Relaxed crystal structures

Rb4CdCl6 (R-3c), relaxed in r2SCAN:
{"group": "R-3c", "cell": {"a": 12.487, "c": 15.637}, "sites": [["Rb", "6a", 0, 0, 0.25], ["Rb", "18e", 0.3739, 0, 0.25], ["Cd", "6b", 0, 0, 0], ["Cl", "36f", 0.0277, 0.1865, 0.4016]]}
